Relaxed structures from a DFT study of the ligand transfer F* + HCl → Cl* + HF, which hands Cl to a top Si atom (originally bonded to 3 O and 1 F) on α-cristobalite SiO2(101) with 4.9 F per nm²

They can include metastable forms and reference structures, such as a clean host or a free molecule. Learned potentials proposed many of the starting structures, and made any amorphous part.

A slab (ClF8H9O56Si32), relaxed in r2SCAN+rVV10 with the first 40 atoms held:
106
Lattice="12.8567 0 0 -2.0524 12.6918 0 0 0 22.5" pbc="T T F"
H 7.08 2.814 6
H 3.353 5.987 6
H -0.375 9.16 6
H 8.755 12.333 6
H 1.73 0.184 6.474
H 10.859 3.357 6.474
H 7.132 6.53 6.474
H 3.405 9.703 6.474
O 5.86 1.102 7.332
O 2.133 4.275 7.332
O 11.262 7.448 7.332
O 7.535 10.621 7.332
Si 6.589 2.542 7.355
Si 2.862 5.715 7.355
Si -0.866 8.888 7.355
Si 8.264 12.061 7.355
Si 2.254 0.295 7.843
O 9.267 0.518 7.774
Si 11.383 3.467 7.843
O 5.539 3.691 7.774
Si 7.656 6.64 7.843
O 1.812 6.864 7.774
Si 3.929 9.813 7.843
O 10.941 10.037 7.774
O 0 2.816 7.898
O 9.129 5.989 7.898
O 5.402 9.162 7.898
O 1.675 12.335 7.898
Si 5.232 0.017 8.345
O 2.383 1.84 8.29
Si 1.505 3.19 8.345
O 11.512 5.013 8.29
Si 10.634 6.363 8.345
O 7.785 8.186 8.29
Si 6.907 9.536 8.345
O 4.058 11.358 8.29
O 7.806 2.577 8.414
O 4.078 5.75 8.414
O 0.351 8.923 8.414
O 9.481 12.096 8.414
Si 9.103 1.718 8.846
Si 5.377 4.893 8.843
Si 1.649 8.064 8.845
Si 10.778 11.237 8.845
O 10.408 2.673 8.865
O 6.681 5.847 8.865
O 2.952 9.02 8.865
O -0.774 12.193 8.865
O 5.265 0.645 9.834
O 1.538 3.812 9.838
O 10.661 6.988 9.835
O 6.937 10.167 9.832
O 8.9 1.127 10.332
O 5.176 4.3 10.327
O 1.447 7.471 10.331
O 10.577 10.642 10.33
Si 4.702 0.369 11.319
O 0.21 2.113 11.307
Si 0.965 3.541 11.321
O 9.362 5.283 11.327
Si 10.103 6.718 11.325
O 5.621 8.469 11.311
Si 6.372 9.9 11.319
O 1.892 11.634 11.308
O 3.662 1.537 11.72
O -0.067 4.711 11.725
O 9.062 7.881 11.728
O 5.331 11.063 11.721
Si 9.5 1.277 11.827
Si 5.785 4.466 11.816
Si 2.053 7.628 11.822
Si -1.678 10.8 11.823
O 10.97 0.614 11.899
O 7.248 3.797 11.892
O 3.522 6.965 11.896
O -0.209 10.137 11.903
O 9.646 2.831 12.244
O 5.933 6.021 12.223
O 2.197 9.184 12.232
O -1.531 12.356 12.23
Si 12.478 0.994 12.305
Si 8.755 4.166 12.32
Si 5.031 7.349 12.305
Si 1.301 10.516 12.306
O 5.901 0.399 12.395
O 2.163 3.557 12.405
O 11.318 6.76 12.386
O 7.582 9.928 12.385
O 8.519 0.5 12.835
Si 3.498 2.742 12.778
O 4.775 3.712 12.818
Si -0.233 5.912 12.794
O 1.067 6.858 12.834
Si 8.891 9.084 12.794
O 10.188 10.034 12.833
Si 5.163 12.253 12.804
F 12.531 1.563 13.77
F 8.801 4.736 13.783
F 5.074 7.911 13.772
F 1.351 11.089 13.769
F 3.356 2.147 14.23
F -0.434 5.316 14.228
F 8.689 8.49 14.229
F 4.959 11.631 14.226
H 5.423 2.115 15.208
Cl 6.695 2.258 15.285

A slab (ClF8H9O56Si32), relaxed in r2SCAN+rVV10 with the first 40 atoms held:
106
Lattice="12.8567 0 0 -2.0524 12.6918 0 0 0 22.5" pbc="T T F"
H 7.08 2.814 6
H 3.353 5.987 6
H -0.375 9.16 6
H 8.755 12.333 6
H 1.73 0.184 6.474
H 10.859 3.357 6.474
H 7.132 6.53 6.474
H 3.405 9.703 6.474
O 5.86 1.102 7.332
O 2.133 4.275 7.332
O 11.262 7.448 7.332
O 7.535 10.621 7.332
Si 6.589 2.542 7.355
Si 2.862 5.715 7.355
Si -0.866 8.888 7.355
Si 8.264 12.061 7.355
Si 2.254 0.295 7.843
O 9.267 0.518 7.774
Si 11.383 3.467 7.843
O 5.539 3.691 7.774
Si 7.656 6.64 7.843
O 1.812 6.864 7.774
Si 3.929 9.813 7.843
O 10.941 10.037 7.774
O 0 2.816 7.898
O 9.129 5.989 7.898
O 5.402 9.162 7.898
O 1.675 12.335 7.898
Si 5.232 0.017 8.345
O 2.383 1.84 8.29
Si 1.505 3.19 8.345
O 11.512 5.013 8.29
Si 10.634 6.363 8.345
O 7.785 8.186 8.29
Si 6.907 9.536 8.345
O 4.058 11.358 8.29
O 7.806 2.577 8.414
O 4.078 5.75 8.414
O 0.351 8.923 8.414
O 9.481 12.096 8.414
Si 9.104 1.719 8.845
Si 5.376 4.891 8.846
Si 1.649 8.064 8.846
Si 10.779 11.237 8.845
O 10.408 2.674 8.866
O 6.68 5.846 8.865
O 2.953 9.02 8.865
O -0.775 12.193 8.866
O 5.263 0.647 9.832
O 1.538 3.818 9.833
O 10.663 6.992 9.833
O 6.936 10.166 9.833
O 8.905 1.127 10.332
O 5.174 4.298 10.331
O 1.447 7.472 10.332
O 10.576 10.646 10.331
Si 4.704 0.377 11.32
O 0.226 2.121 11.318
Si 0.977 3.553 11.321
O 9.359 5.29 11.321
Si 10.105 6.724 11.323
O 5.635 8.462 11.321
Si 6.379 9.896 11.323
O 1.906 11.635 11.317
O 3.661 1.54 11.722
O -0.065 4.716 11.721
O 9.065 7.887 11.727
O 5.337 11.058 11.728
Si 9.504 1.286 11.825
Si 5.779 4.455 11.823
Si 2.054 7.629 11.824
Si -1.672 10.8 11.821
O 10.976 0.625 11.905
O 7.25 3.794 11.895
O 3.524 6.968 11.894
O -0.202 10.141 11.892
O 9.653 2.84 12.237
O 5.926 6.01 12.234
O 2.2 9.184 12.233
O -1.527 12.357 12.231
Si 12.488 0.996 12.301
Si 8.757 4.173 12.312
Si 5.032 7.344 12.312
Si 1.306 10.517 12.309
O 5.915 0.414 12.385
O 2.183 3.581 12.391
O 11.318 6.762 12.385
O 7.593 9.936 12.385
O 8.519 0.515 12.835
Si 3.495 2.736 12.794
O 4.792 3.685 12.834
Si -0.232 5.914 12.794
O 1.067 6.86 12.835
Si 8.898 9.087 12.795
O 10.198 10.034 12.835
Si 5.168 12.258 12.796
F 12.54 1.562 13.775
F 8.797 4.737 13.778
F 5.073 7.909 13.777
F 1.344 11.084 13.773
F 3.284 2.131 14.223
F -0.441 5.307 14.221
F 8.692 8.493 14.229
F 4.962 11.665 14.23
H 0.519 2.517 15.528
Cl 0.89 3.057 16.628

A slab (ClF7H8O56Si32), relaxed in r2SCAN+rVV10 with the first 40 atoms held:
104
Lattice="12.8567 0 0 -2.0524 12.6918 0 0 0 22.5" pbc="T T F"
H 7.08 2.814 6
H 3.353 5.987 6
H -0.375 9.16 6
H 8.755 12.333 6
H 1.73 0.184 6.474
H 10.859 3.357 6.474
H 7.132 6.53 6.474
H 3.405 9.703 6.474
O 5.86 1.102 7.332
O 2.133 4.275 7.332
O 11.262 7.448 7.332
O 7.535 10.621 7.332
Si 6.589 2.542 7.355
Si 2.862 5.715 7.355
Si -0.866 8.888 7.355
Si 8.264 12.061 7.355
Si 2.254 0.295 7.843
O 9.267 0.518 7.774
Si 11.383 3.467 7.843
O 5.539 3.691 7.774
Si 7.656 6.64 7.843
O 1.812 6.864 7.774
Si 3.929 9.813 7.843
O 10.941 10.037 7.774
O 0 2.816 7.898
O 9.129 5.989 7.898
O 5.402 9.162 7.898
O 1.675 12.335 7.898
Si 5.232 0.017 8.345
O 2.383 1.84 8.29
Si 1.505 3.19 8.345
O 11.512 5.013 8.29
Si 10.634 6.363 8.345
O 7.785 8.186 8.29
Si 6.907 9.536 8.345
O 4.058 11.358 8.29
O 7.806 2.577 8.414
O 4.078 5.75 8.414
O 0.351 8.923 8.414
O 9.481 12.096 8.414
Si 9.104 1.719 8.845
Si 5.376 4.891 8.846
Si 1.649 8.064 8.845
Si 10.779 11.238 8.845
O 10.407 2.674 8.866
O 6.68 5.846 8.865
O 2.952 9.02 8.865
O -0.775 12.193 8.865
O 5.266 0.644 9.833
O 1.533 3.819 9.833
O 10.664 6.991 9.834
O 6.937 10.167 9.833
O 8.902 1.127 10.331
O 5.174 4.3 10.332
O 1.448 7.471 10.33
O 10.58 10.646 10.332
Si 4.697 0.393 11.32
O 0.223 2.133 11.334
Si 0.978 3.562 11.325
O 9.346 5.3 11.322
Si 10.1 6.729 11.322
O 5.617 8.472 11.314
Si 6.37 9.902 11.32
O 1.88 11.661 11.328
O 3.671 1.577 11.702
O -0.058 4.733 11.722
O 9.064 7.9 11.72
O 5.333 11.07 11.72
Si 9.504 1.29 11.823
Si 5.775 4.463 11.825
Si 2.05 7.641 11.822
Si -1.679 10.812 11.826
O 10.974 0.629 11.901
O 7.243 3.799 11.904
O 3.516 6.974 11.907
O -0.211 10.146 11.914
O 9.649 2.846 12.229
O 5.924 6.021 12.227
O 2.201 9.2 12.216
O -1.53 12.368 12.23
Si 12.482 1.007 12.318
Si 8.753 4.178 12.312
Si 5.027 7.352 12.309
Si 1.3 10.528 12.314
O 5.906 0.42 12.389
O 2.192 3.604 12.386
O 11.308 6.764 12.391
O 7.576 9.933 12.391
O 8.513 0.524 12.834
Si 3.492 2.745 12.809
O 4.785 3.705 12.843
Si -0.233 5.927 12.794
O 1.056 6.888 12.838
Si 8.891 9.095 12.792
O 10.182 10.052 12.836
Si 5.164 12.267 12.791
F 12.518 1.56 13.789
F 8.8 4.738 13.78
F 5.079 7.918 13.775
F 1.355 11.075 13.786
F -0.431 5.325 14.227
F 8.691 8.492 14.224
F 4.96 11.669 14.225
Cl 3.22 1.943 14.634
